Relaxed structures from a DFT study of P on Ir's site at the intrinsic stacking fault on (111) in Ir (Fm-3m)

They can include metastable forms and reference structures, such as a clean host or a free molecule. Learned potentials proposed many of the starting structures, and made any amorphous part.

A guest at one site (Ir131P), relaxed in r2SCAN:
132
Lattice="8.1569 -4.7094 0 0 9.4187 0 0 0 24.4309" pbc="T T T"
Ir 5.437 -3.138 2.212
Ir 1.359 -0.785 2.212
Ir 4.081 -0.786 2.214
Ir 6.796 -0.785 2.212
Ir 0 1.57 2.212
Ir 2.719 1.57 2.212
Ir 5.439 1.571 2.212
Ir 1.359 3.928 2.214
Ir 4.08 3.925 2.212
Ir 6.795 3.923 2.214
Ir 0.001 6.277 2.212
Ir 2.718 6.277 2.212
Ir 6.798 -3.925 4.428
Ir 2.719 -1.569 4.428
Ir 5.443 -1.573 4.443
Ir 1.359 0.785 4.436
Ir 4.078 0.784 4.428
Ir 6.797 0.785 4.429
Ir 0.001 3.139 4.428
Ir 2.718 3.139 4.428
Ir 5.433 3.136 4.443
Ir 1.359 5.5 4.443
Ir 4.078 5.494 4.429
Ir 0 7.85 4.428
Ir 6.791 -2.351 6.649
Ir 4.085 2.359 6.649
Ir 1.359 7.056 6.649
Ir 0.001 0.001 6.654
Ir 2.718 0.001 6.654
Ir 5.437 0.003 6.656
Ir 8.155 -0.002 6.656
Ir 1.359 2.353 6.654
Ir 6.8 2.354 6.656
Ir 2.721 4.707 6.656
Ir 5.439 4.712 6.656
Ir 4.075 7.064 6.656
Ir 5.44 -3.136 8.87
Ir 1.359 -0.778 8.865
Ir 4.06 -0.774 8.873
Ir 6.795 -0.788 8.87
Ir 0.006 1.566 8.865
Ir 2.713 1.566 8.865
Ir 5.436 1.574 8.87
Ir 1.359 3.903 8.873
Ir 4.081 3.921 8.87
Ir 6.816 3.935 8.873
Ir 0.004 6.279 8.87
Ir 2.715 6.279 8.87
Ir 6.805 -3.93 11.07
Ir 2.72 -1.561 11.07
Ir 5.441 -1.571 11.083
Ir 4.071 0.78 11.07
Ir 6.797 0.785 11.085
Ir 0.008 3.136 11.07
Ir 2.711 3.136 11.07
Ir 5.435 3.138 11.083
Ir 1.359 5.497 11.083
Ir 4.078 5.494 11.085
Ir -0.001 7.858 11.07
P 1.359 0.785 11.519
Ir 5.436 -3.139 13.333
Ir 8.127 -3.123 13.31
Ir 4.08 -0.786 13.326
Ir 6.797 -0.784 13.333
Ir 2.748 1.587 13.31
Ir 5.439 1.57 13.333
Ir 1.359 3.926 13.326
Ir 4.079 3.926 13.333
Ir 6.796 3.924 13.326
Ir -0.001 6.278 13.333
Ir 2.72 6.278 13.333
Ir 1.359 8.6 13.31
Ir 2.724 -1.566 15.549
Ir 4.078 0.778 15.549
Ir 6.797 0.785 15.547
Ir 0.006 3.142 15.549
Ir 2.713 3.142 15.549
Ir 8.152 3.143 15.549
Ir 4.078 5.494 15.547
Ir 6.798 5.488 15.549
Ir 5.442 -1.572 15.553
Ir 1.359 0.785 15.558
Ir 5.434 3.137 15.553
Ir 1.359 5.499 15.553
Ir 4.078 -2.355 17.762
Ir 6.798 -2.355 17.762
Ir 0 0 17.759
Ir 2.719 0 17.759
Ir 5.438 0 17.762
Ir 1.359 2.355 17.759
Ir 4.078 2.355 17.762
Ir 6.797 2.354 17.762
Ir 0 4.71 17.762
Ir 2.719 4.71 17.762
Ir 5.437 4.71 17.762
Ir 1.359 7.064 17.762
Ir 5.438 -3.139 19.984
Ir 1.359 -0.785 19.986
Ir 4.078 -0.785 19.985
Ir 6.796 -0.785 19.984
Ir 0 1.57 19.986
Ir 2.719 1.57 19.986
Ir 5.438 1.571 19.984
Ir 1.359 3.924 19.985
Ir 4.08 3.924 19.984
Ir 6.798 3.925 19.985
Ir 0.001 6.278 19.984
Ir 2.718 6.278 19.984
Ir 6.797 -3.925 22.203
Ir 2.72 -1.57 22.203
Ir 5.437 -1.569 22.207
Ir 1.359 0.785 22.206
Ir 4.079 0.784 22.203
Ir 6.797 0.785 22.202
Ir 0 3.14 22.203
Ir 2.719 3.14 22.203
Ir 5.438 3.14 22.207
Ir 1.359 5.494 22.207
Ir 4.078 5.494 22.202
Ir -0.001 7.849 22.203
Ir 4.078 -2.355 24.425
Ir 6.798 -2.355 24.424
Ir 0.001 0.001 24.422
Ir 2.718 0.001 24.422
Ir 5.438 0 24.425
Ir 1.359 2.354 24.422
Ir 4.078 2.354 24.424
Ir 6.798 2.355 24.425
Ir 0 4.709 24.425
Ir 2.719 4.709 24.425
Ir 5.438 4.71 24.425
Ir 1.359 7.064 24.424

A guest at one site (Ir131P), relaxed in r2SCAN:
132
Lattice="8.1569 -4.7094 0 0 9.4187 0 0 0 24.4309" pbc="T T T"
Ir 4.084 -2.358 0.004
Ir 4.073 2.352 0.004
Ir 0 4.715 0.004
Ir 5.436 -3.139 2.209
Ir 1.358 -0.784 2.205
Ir 4.076 -0.781 2.214
Ir 6.795 -0.789 2.214
Ir 0 1.569 2.205
Ir 2.72 1.571 2.209
Ir 5.443 1.569 2.214
Ir 1.362 3.921 2.214
Ir 4.081 3.929 2.214
Ir 6.798 3.925 2.205
Ir 0 6.277 2.209
Ir 2.714 6.279 2.214
Ir 6.801 -3.927 4.414
Ir 2.706 -1.562 4.434
Ir 5.434 -1.57 4.434
Ir 1.356 0.783 4.414
Ir 4.08 0.789 4.434
Ir 6.8 0.781 4.434
Ir 0 3.124 4.434
Ir 2.723 3.139 4.434
Ir 5.451 3.147 4.434
Ir 1.357 5.491 4.434
Ir 4.077 5.498 4.434
Ir 0 7.853 4.414
Ir 6.802 -2.374 6.644
Ir 2.7 0.005 6.644
Ir 1.355 2.336 6.644
Ir 6.811 2.368 6.644
Ir 5.457 4.715 6.644
Ir 1.345 7.078 6.644
Ir 4.073 -2.352 6.654
Ir 5.438 0 6.656
Ir 4.083 2.358 6.654
Ir 0 4.704 6.654
Ir 2.719 4.709 6.656
P 0 0 6.993
Ir 5.435 -3.138 8.86
Ir 1.362 -0.786 8.867
Ir 4.079 -0.789 8.873
Ir 6.8 -0.782 8.873
Ir 0 1.573 8.867
Ir 2.721 1.571 8.86
Ir 5.434 1.571 8.873
Ir 1.356 3.927 8.873
Ir 4.078 3.92 8.873
Ir 6.795 3.923 8.867
Ir 0 6.276 8.86
Ir 2.723 6.28 8.873
Ir 6.797 -3.924 11.089
Ir 2.729 -1.575 11.11
Ir 5.441 -1.57 11.083
Ir 1.36 0.785 11.089
Ir 4.077 0.782 11.083
Ir 6.796 0.787 11.083
Ir 2.716 3.14 11.083
Ir 5.428 3.134 11.11
Ir 0 3.151 11.11
Ir 1.361 5.497 11.083
Ir 4.08 5.492 11.083
Ir 0 7.849 11.089
Ir 5.437 -3.139 13.332
Ir 1.361 -0.786 13.332
Ir 4.078 -0.785 13.337
Ir 6.798 -0.786 13.337
Ir 0 1.571 13.332
Ir 2.719 1.57 13.332
Ir 5.438 1.57 13.337
Ir 1.359 3.924 13.337
Ir 4.079 3.925 13.337
Ir 6.796 3.924 13.332
Ir 0 6.279 13.332
Ir 2.719 6.28 13.337
Ir 6.798 -3.925 15.547
Ir 2.72 -1.57 15.549
Ir 5.438 -1.57 15.546
Ir 1.359 0.784 15.547
Ir 4.078 0.785 15.546
Ir 6.798 0.785 15.546
Ir 0 3.141 15.549
Ir 2.719 3.139 15.546
Ir 5.437 3.139 15.549
Ir 1.359 5.494 15.546
Ir 4.079 5.494 15.546
Ir 0 7.85 15.547
Ir 4.078 -2.354 17.763
Ir 6.798 -2.355 17.762
Ir 0 0 17.762
Ir 2.718 0 17.762
Ir 5.438 0 17.759
Ir 1.359 2.354 17.762
Ir 4.079 2.355 17.763
Ir 6.798 2.355 17.762
Ir 0 4.709 17.763
Ir 2.719 4.709 17.759
Ir 5.439 4.709 17.762
Ir 1.359 7.065 17.762
Ir 5.437 -3.139 19.985
Ir 1.359 -0.785 19.982
Ir 4.079 -0.785 19.986
Ir 6.797 -0.784 19.986
Ir 0 1.569 19.982
Ir 2.719 1.57 19.985
Ir 5.438 1.569 19.986
Ir 1.36 3.925 19.986
Ir 4.078 3.925 19.986
Ir 6.798 3.925 19.982
Ir 0 6.279 19.985
Ir 2.719 6.279 19.986
Ir 6.798 -3.925 22.203
Ir 2.719 -1.57 22.205
Ir 5.436 -1.569 22.204
Ir 1.359 0.785 22.203
Ir 4.08 0.786 22.204
Ir 6.798 0.783 22.204
Ir 0 3.14 22.205
Ir 2.72 3.14 22.204
Ir 5.438 3.14 22.205
Ir 1.359 5.493 22.204
Ir 4.077 5.495 22.204
Ir 0 7.849 22.203
Ir 6.798 -2.354 24.418
Ir 0 0 24.423
Ir 2.72 -0.001 24.418
Ir 5.438 0 24.423
Ir 1.359 2.356 24.418
Ir 6.796 2.355 24.418
Ir 2.719 4.709 24.423
Ir 5.437 4.709 24.418
Ir 1.361 7.064 24.418

A guest at one site (Ir131P), relaxed in r2SCAN:
132
Lattice="8.1569 -4.7094 0 0 9.4187 0 0 0 24.4309" pbc="T T T"
Ir 2.719 -0.006 0
Ir 5.44 -0.001 0.008
Ir 1.354 2.358 0
Ir 4.084 2.358 0
Ir 2.719 4.712 0.008
Ir 8.154 4.708 0.008
P 2.719 1.57 1.88
Ir 5.438 -3.14 2.217
Ir 1.366 -0.764 2.23
Ir 4.072 -0.764 2.23
Ir 6.802 -0.788 2.22
Ir 0.021 1.565 2.23
Ir 5.417 1.565 2.23
Ir 1.374 3.909 2.23
Ir 4.064 3.909 2.23
Ir 6.793 3.922 2.22
Ir 0 6.279 2.217
Ir 2.719 6.285 2.22
Ir 2.719 -1.554 4.435
Ir 5.442 -1.57 4.436
Ir 6.8 0.781 4.436
Ir 0.014 3.132 4.435
Ir 5.424 3.132 4.435
Ir 8.153 3.14 4.436
Ir 1.362 5.498 4.436
Ir 4.076 5.498 4.436
Ir 6.795 5.491 4.436
Ir 1.363 0.787 4.454
Ir 4.075 0.787 4.454
Ir 2.719 3.135 4.454
Ir 4.081 -2.35 6.659
Ir 6.8 -2.359 6.659
Ir 2.719 0.001 6.668
Ir 5.439 -0.001 6.666
Ir 1.36 2.354 6.668
Ir 4.078 2.354 6.668
Ir 6.795 2.35 6.659
Ir 0.005 4.709 6.659
Ir 2.719 4.71 6.666
Ir 5.433 4.709 6.659
Ir 8.156 4.709 6.666
Ir 1.357 7.069 6.659
Ir 5.438 -3.14 8.876
Ir 8.156 -3.139 8.882
Ir 4.078 -0.786 8.882
Ir 6.793 -0.782 8.865
Ir 2.719 1.57 8.876
Ir 5.439 1.571 8.882
Ir 1.358 3.925 8.882
Ir 4.08 3.925 8.882
Ir 6.802 3.927 8.865
Ir 0 6.279 8.876
Ir 2.719 6.274 8.865
Ir 1.36 8.633 8.882
Ir 2.719 -1.57 11.088
Ir 5.439 -1.57 11.089
Ir 1.36 0.785 11.09
Ir 4.078 0.785 11.09
Ir 6.798 0.784 11.089
Ir 0 3.14 11.088
Ir 2.719 3.139 11.09
Ir 5.438 3.14 11.088
Ir 8.156 3.139 11.089
Ir 1.36 5.496 11.089
Ir 4.078 5.496 11.089
Ir 6.796 5.493 11.089
Ir 5.438 -3.14 13.333
Ir 1.359 -0.785 13.336
Ir 4.079 -0.785 13.336
Ir 6.797 -0.785 13.335
Ir 0 1.569 13.336
Ir 2.719 1.57 13.332
Ir 5.438 1.569 13.336
Ir 1.36 3.925 13.336
Ir 4.078 3.925 13.336
Ir 6.798 3.925 13.335
Ir 0 6.279 13.333
Ir 2.719 6.279 13.335
Ir 6.797 -3.925 15.549
Ir 2.719 -1.57 15.549
Ir 5.438 -1.57 15.549
Ir 1.36 0.785 15.547
Ir 4.078 0.785 15.547
Ir 6.797 0.784 15.549
Ir -0.001 3.14 15.549
Ir 2.719 3.139 15.547
Ir 5.438 3.14 15.549
Ir 1.36 5.494 15.549
Ir 4.078 5.494 15.549
Ir 0 7.849 15.549
Ir 4.078 -2.355 17.762
Ir 6.797 -2.354 17.762
Ir 2.719 0 17.763
Ir 5.439 -0.001 17.766
Ir 1.36 2.355 17.763
Ir 4.078 2.355 17.763
Ir 6.798 2.355 17.762
Ir -0.001 4.709 17.762
Ir 2.719 4.711 17.766
Ir 5.439 4.709 17.762
Ir 8.155 4.709 17.766
Ir 1.36 7.063 17.762
Ir 5.438 -3.14 19.985
Ir 1.359 -0.784 19.986
Ir 4.079 -0.784 19.986
Ir 6.797 -0.785 19.988
Ir 0 1.569 19.986
Ir 2.719 1.57 19.989
Ir 5.438 1.569 19.986
Ir 1.36 3.925 19.986
Ir 4.078 3.925 19.986
Ir 6.798 3.925 19.988
Ir 0 6.279 19.985
Ir 2.719 6.278 19.988
Ir 6.8 -3.922 22.211
Ir 5.434 -1.569 22.211
Ir 8.147 -1.564 22.187
Ir 1.359 0.785 22.204
Ir 4.079 0.785 22.204
Ir 6.794 0.788 22.211
Ir 2.719 3.14 22.204
Ir 5.448 3.145 22.187
Ir 1.359 5.49 22.211
Ir 4.079 5.49 22.211
Ir 2.719 7.837 22.187
Ir 0.004 7.85 22.211
Ir 6.796 -2.351 24.426
Ir 8.153 -0.001 24.426
Ir 6.799 2.358 24.426
Ir 5.442 4.709 24.426
Ir 1.362 7.061 24.426
Ir 4.076 7.061 24.426

A guest at one site (Ir131P), relaxed in r2SCAN:
132
Lattice="8.1569 -4.7094 0 0 9.4187 0 0 0 24.4309" pbc="T T T"
Ir 5.444 -3.143 2.208
Ir 1.354 -0.782 2.21
Ir 4.08 -0.789 2.214
Ir 6.8 -0.781 2.214
Ir 0 1.564 2.21
Ir 2.713 1.566 2.208
Ir 5.434 1.57 2.214
Ir 1.357 3.928 2.214
Ir 4.077 3.921 2.214
Ir 6.802 3.927 2.21
Ir 0 6.287 2.208
Ir 2.723 6.279 2.214
Ir 6.799 -3.925 4.436
Ir 2.722 -1.571 4.439
Ir 5.443 -1.57 4.431
Ir 1.358 0.784 4.436
Ir 4.076 0.781 4.431
Ir 6.795 0.789 4.431
Ir 0 3.143 4.439
Ir 2.714 3.139 4.431
Ir 5.435 3.138 4.439
Ir 1.361 5.499 4.431
Ir 4.081 5.49 4.431
Ir 0 7.85 4.436
Ir 4.074 -2.352 6.649
Ir 4.083 2.357 6.649
Ir 0 4.704 6.649
Ir 6.797 -2.355 6.66
Ir 0 0 6.656
Ir 2.719 0 6.66
Ir 5.438 0 6.659
Ir 1.36 2.355 6.66
Ir 6.798 2.354 6.66
Ir 2.719 4.709 6.659
Ir 5.438 4.71 6.66
Ir 1.359 7.064 6.66
Ir 5.436 -3.139 8.869
Ir 1.359 -0.785 8.873
Ir 4.079 -0.785 8.873
Ir 6.798 -0.784 8.873
Ir 0 1.569 8.873
Ir 2.721 1.571 8.869
Ir 5.437 1.57 8.873
Ir 1.359 3.925 8.873
Ir 4.078 3.924 8.873
Ir 6.798 3.925 8.873
Ir 0 6.277 8.869
Ir 2.72 6.279 8.873
Ir 6.798 -3.925 11.088
Ir 2.718 -1.569 11.087
Ir 5.438 -1.57 11.086
Ir 1.359 0.784 11.088
Ir 4.078 0.785 11.086
Ir 6.798 0.785 11.086
Ir 0 3.138 11.087
Ir 2.719 3.139 11.086
Ir 5.439 3.14 11.087
Ir 1.359 5.495 11.086
Ir 4.079 5.494 11.086
Ir 0 7.85 11.088
Ir 5.439 -3.14 13.335
Ir 1.359 -0.784 13.333
Ir 4.078 -0.785 13.335
Ir 6.798 -0.785 13.335
Ir 0 1.569 13.333
Ir 2.718 1.569 13.335
Ir 5.438 1.57 13.335
Ir 1.359 3.924 13.335
Ir 4.079 3.924 13.335
Ir 6.798 3.925 13.333
Ir 0 6.28 13.335
Ir 2.719 6.28 13.335
Ir 6.798 -3.925 15.548
Ir 5.437 -1.57 15.548
Ir 1.359 0.785 15.548
Ir 4.079 0.785 15.548
Ir 6.798 0.784 15.548
Ir 2.72 3.14 15.548
Ir 1.359 5.494 15.548
Ir 4.078 5.495 15.548
Ir 0 7.849 15.548
Ir 2.721 -1.571 15.552
Ir 0 3.142 15.552
Ir 5.436 3.139 15.552
Ir 4.083 -2.357 17.772
Ir 6.798 -2.354 17.761
Ir 0 0 17.766
Ir 2.719 0 17.761
Ir 5.438 0 17.763
Ir 1.359 2.355 17.761
Ir 4.074 2.352 17.772
Ir 6.797 2.355 17.761
Ir 0 4.715 17.772
Ir 2.719 4.709 17.763
Ir 5.438 4.709 17.761
Ir 1.36 7.064 17.761
Ir 5.435 -3.138 19.982
Ir 1.358 -0.784 19.985
Ir 4.076 -0.781 19.99
Ir 6.795 -0.789 19.99
Ir 0 1.568 19.985
Ir 2.722 1.571 19.982
Ir 5.443 1.57 19.99
Ir 1.361 3.92 19.99
Ir 4.081 3.928 19.99
Ir 6.799 3.925 19.985
Ir 0 6.276 19.982
Ir 2.714 6.28 19.99
Ir 6.802 -3.927 22.211
Ir 2.713 -1.566 22.213
Ir 5.434 -1.57 22.207
Ir 1.354 0.782 22.211
Ir 4.08 0.789 22.207
Ir 6.8 0.781 22.207
Ir 0 3.132 22.213
Ir 2.723 3.139 22.207
Ir 5.444 3.143 22.213
Ir 1.357 5.491 22.207
Ir 4.077 5.498 22.207
Ir 0 7.855 22.211
Ir 4.078 -2.355 24.426
Ir 6.806 -2.37 24.426
P 0 0 24.426
Ir 2.702 0 24.426
Ir 5.438 0 24.426
Ir 1.351 2.34 24.426
Ir 4.078 2.355 24.426
Ir 6.806 2.37 24.426
Ir 0 4.709 24.426
Ir 2.719 4.709 24.426
Ir 5.455 4.709 24.426
Ir 1.351 7.079 24.426

A guest at one site (Ir131P), relaxed in r2SCAN:
132
Lattice="8.1569 -4.7094 0 0 9.4187 0 0 0 24.4309" pbc="T T T"
Ir 5.434 -3.136 2.214
Ir 8.154 -3.138 2.215
Ir 1.356 -0.783 2.214
Ir 4.078 -0.784 2.217
Ir 6.793 -0.782 2.214
Ir 2.716 1.572 2.214
Ir 5.436 1.573 2.214
Ir 8.155 1.57 2.214
Ir 1.357 3.93 2.217
Ir 4.077 3.926 2.214
Ir 6.792 3.925 2.217
Ir 2.715 6.28 2.214
Ir 6.793 -3.923 4.431
Ir 2.714 -1.566 4.43
Ir 5.439 -1.57 4.445
Ir 8.153 -1.567 4.431
Ir 1.355 0.788 4.439
Ir 4.073 0.787 4.43
Ir 6.793 0.788 4.432
Ir 2.713 3.143 4.431
Ir 5.428 3.139 4.446
Ir 8.152 3.144 4.431
Ir 1.355 5.503 4.446
Ir 4.074 5.497 4.432
Ir 8.152 -4.705 6.658
Ir 6.784 -2.347 6.651
Ir 2.711 0.005 6.656
Ir 5.429 0.007 6.658
Ir 8.149 0.002 6.659
Ir 1.353 2.357 6.658
Ir 4.078 2.361 6.652
Ir 6.794 2.358 6.659
Ir 2.715 4.711 6.659
Ir 5.433 4.716 6.659
Ir 1.354 7.061 6.652
Ir 4.068 7.068 6.658
Ir 5.431 -3.13 8.87
Ir 8.149 -3.135 8.879
Ir 1.347 -0.769 8.866
Ir 4.055 -0.771 8.87
Ir 6.785 -0.783 8.87
Ir 2.699 1.573 8.866
Ir 5.429 1.577 8.871
Ir 8.154 1.575 8.875
Ir 1.349 3.908 8.877
Ir 4.073 3.925 8.875
Ir 6.806 3.942 8.877
Ir 2.709 6.283 8.871
Ir 2.702 -1.555 11.076
Ir 5.437 -1.569 11.087
Ir 8.15 -1.554 11.07
Ir 4.057 0.792 11.076
Ir 6.797 0.785 11.088
Ir 2.696 3.143 11.075
Ir 5.438 3.129 11.085
Ir 8.143 3.158 11.075
Ir 1.369 5.5 11.085
Ir 4.078 5.495 11.088
Ir 6.78 5.493 11.07
P 1.574 0.66 11.489
Ir 5.446 -3.142 13.334
Ir 4.091 -0.792 13.341
Ir 6.803 -0.79 13.334
Ir 0.002 1.569 13.265
Ir 2.762 1.589 13.333
Ir 5.45 1.564 13.338
Ir 1.36 3.919 13.324
Ir 4.086 3.921 13.336
Ir 6.803 3.927 13.324
Ir 0.007 6.275 13.336
Ir 2.73 6.272 13.338
Ir 1.364 8.587 13.333
Ir 6.807 -3.929 15.543
Ir 6.805 0.782 15.549
Ir 0.009 3.134 15.543
Ir 4.085 5.49 15.549
Ir 2.731 -1.571 15.556
Ir 5.449 -1.576 15.556
Ir 1.364 0.783 15.557
Ir 4.086 0.776 15.556
Ir 2.715 3.142 15.555
Ir 5.44 3.135 15.554
Ir 8.153 3.142 15.555
Ir 1.365 5.495 15.554
Ir 4.083 -2.358 17.765
Ir 6.802 -2.357 17.764
Ir 0.004 -0.002 17.761
Ir 2.723 -0.002 17.763
Ir 5.443 -0.002 17.765
Ir 1.363 2.352 17.761
Ir 4.082 2.353 17.765
Ir 6.8 2.352 17.767
Ir 0.004 4.705 17.761
Ir 2.723 4.709 17.767
Ir 5.444 4.709 17.761
Ir 1.363 7.062 17.765
Ir 5.441 -3.14 19.987
Ir 1.362 -0.786 19.988
Ir 4.081 -0.786 19.987
Ir 6.8 -0.787 19.987
Ir 0.003 1.568 19.988
Ir 2.721 1.569 19.988
Ir 5.441 1.569 19.987
Ir 1.362 3.923 19.988
Ir 4.083 3.924 19.986
Ir 6.8 3.924 19.988
Ir 0.003 6.276 19.986
Ir 2.721 6.277 19.987
Ir 6.798 -3.925 22.206
Ir 2.72 -1.57 22.206
Ir 5.438 -1.57 22.209
Ir 1.36 0.785 22.208
Ir 4.079 0.785 22.206
Ir 6.798 0.784 22.205
Ir 0.001 3.14 22.206
Ir 2.719 3.14 22.206
Ir 5.44 3.14 22.209
Ir 1.36 5.493 22.209
Ir 4.079 5.494 22.205
Ir 0 7.849 22.206
Ir 4.077 -2.354 24.427
Ir 6.797 -2.354 24.427
Ir 0 0.001 24.425
Ir 2.717 0.001 24.424
Ir 5.437 0.001 24.427
Ir 8.156 0.001 24.427
Ir 1.358 2.355 24.425
Ir 4.077 2.355 24.426
Ir 6.797 2.356 24.427
Ir 2.718 4.71 24.427
Ir 5.437 4.711 24.427
Ir 1.358 7.065 24.426

A guest at one site (Ir131P), relaxed in r2SCAN:
132
Lattice="8.1569 -4.7094 0 0 9.4187 0 0 0 24.4309" pbc="T T T"
Ir 5.438 -3.14 2.214
Ir 8.156 -3.14 2.209
Ir 4.08 -0.786 2.209
Ir 6.803 -0.788 2.226
Ir 2.719 1.57 2.214
Ir 5.439 1.569 2.209
Ir 1.359 3.926 2.209
Ir 4.079 3.926 2.209
Ir 6.792 3.921 2.226
Ir 0 6.279 2.214
Ir 2.719 6.285 2.226
Ir 1.358 8.633 2.209
Ir 6.8 -3.921 4.435
Ir 5.434 -1.57 4.435
Ir 8.155 -1.569 4.428
Ir 1.361 0.785 4.427
Ir 4.077 0.785 4.427
Ir 6.795 0.788 4.435
Ir 2.719 3.138 4.427
Ir 5.44 3.14 4.428
Ir 1.358 5.49 4.435
Ir 4.08 5.49 4.435
Ir 0.004 7.849 4.435
Ir 2.719 7.847 4.428
Ir 2.719 0.001 6.636
Ir 1.361 2.354 6.636
Ir 4.077 2.354 6.636
Ir 6.796 -2.352 6.659
Ir 0.014 0.008 6.662
Ir 5.424 0.008 6.662
Ir 8.153 0 6.659
Ir 6.799 2.358 6.659
Ir 2.719 4.693 6.662
Ir 5.442 4.709 6.659
Ir 1.361 7.06 6.659
Ir 4.077 7.061 6.659
Ir 5.438 -3.14 8.874
Ir 1.378 -0.768 8.858
Ir 4.06 -0.768 8.858
Ir 6.795 -0.784 8.871
Ir 0.024 1.577 8.858
Ir 5.414 1.577 8.858
Ir 1.365 3.899 8.858
Ir 4.073 3.899 8.858
Ir 6.8 3.926 8.871
Ir 0 6.279 8.874
Ir 2.719 6.276 8.871
P 2.719 1.57 9.307
Ir 2.719 -1.569 11.083
Ir 5.44 -1.572 11.089
Ir 1.334 0.77 11.087
Ir 4.104 0.77 11.087
Ir 6.8 0.784 11.089
Ir 0.001 3.139 11.083
Ir 5.437 3.139 11.083
Ir 8.155 3.138 11.089
Ir 2.719 3.169 11.087
Ir 1.359 5.496 11.089
Ir 4.079 5.496 11.089
Ir 6.795 5.493 11.089
Ir 5.438 -3.14 13.335
Ir 8.154 -3.136 13.341
Ir 4.077 -0.79 13.341
Ir 6.794 -0.783 13.343
Ir 2.719 1.57 13.344
Ir 5.441 1.573 13.341
Ir 1.355 3.925 13.341
Ir 4.083 3.925 13.341
Ir 6.801 3.926 13.343
Ir 0 6.279 13.335
Ir 2.719 6.275 13.343
Ir 1.361 8.629 13.341
Ir 1.36 0.785 15.549
Ir 4.078 0.785 15.549
Ir 2.719 3.139 15.549
Ir 6.799 -3.922 15.551
Ir 2.719 -1.57 15.559
Ir 5.435 -1.57 15.551
Ir 6.796 0.787 15.551
Ir 0 3.139 15.559
Ir 5.438 3.139 15.559
Ir 1.358 5.492 15.551
Ir 4.08 5.492 15.551
Ir 0.003 7.848 15.551
Ir 4.079 -2.355 17.765
Ir 6.797 -2.355 17.765
Ir 0 0 17.765
Ir 2.719 0.001 17.766
Ir 5.438 0 17.765
Ir 1.361 2.354 17.766
Ir 4.077 2.354 17.766
Ir 6.798 2.354 17.765
Ir 0 4.709 17.765
Ir 2.719 4.71 17.765
Ir 5.438 4.709 17.765
Ir 1.359 7.064 17.765
Ir 5.438 -3.14 19.986
Ir 1.36 -0.785 19.988
Ir 4.078 -0.785 19.988
Ir 6.797 -0.785 19.991
Ir 0 1.57 19.988
Ir 2.719 1.57 19.991
Ir 5.438 1.57 19.988
Ir 1.359 3.924 19.988
Ir 4.079 3.924 19.988
Ir 6.798 3.924 19.991
Ir 0 6.279 19.986
Ir 2.719 6.279 19.991
Ir 6.798 -3.924 22.209
Ir 2.719 -1.57 22.208
Ir 5.437 -1.57 22.209
Ir 1.36 0.785 22.204
Ir 4.078 0.785 22.204
Ir 6.797 0.785 22.209
Ir 0 3.139 22.208
Ir 2.719 3.139 22.204
Ir 5.438 3.139 22.208
Ir 1.359 5.494 22.209
Ir 4.079 5.494 22.209
Ir 0.001 7.849 22.209
Ir 6.797 -2.354 24.426
Ir 0 0 24.427
Ir 2.719 0 24.425
Ir 5.438 0 24.427
Ir 8.156 0 24.426
Ir 1.36 2.354 24.425
Ir 4.078 2.354 24.425
Ir 6.798 2.355 24.426
Ir 2.719 4.709 24.427
Ir 5.439 4.709 24.426
Ir 1.36 7.063 24.426
Ir 4.078 7.063 24.426
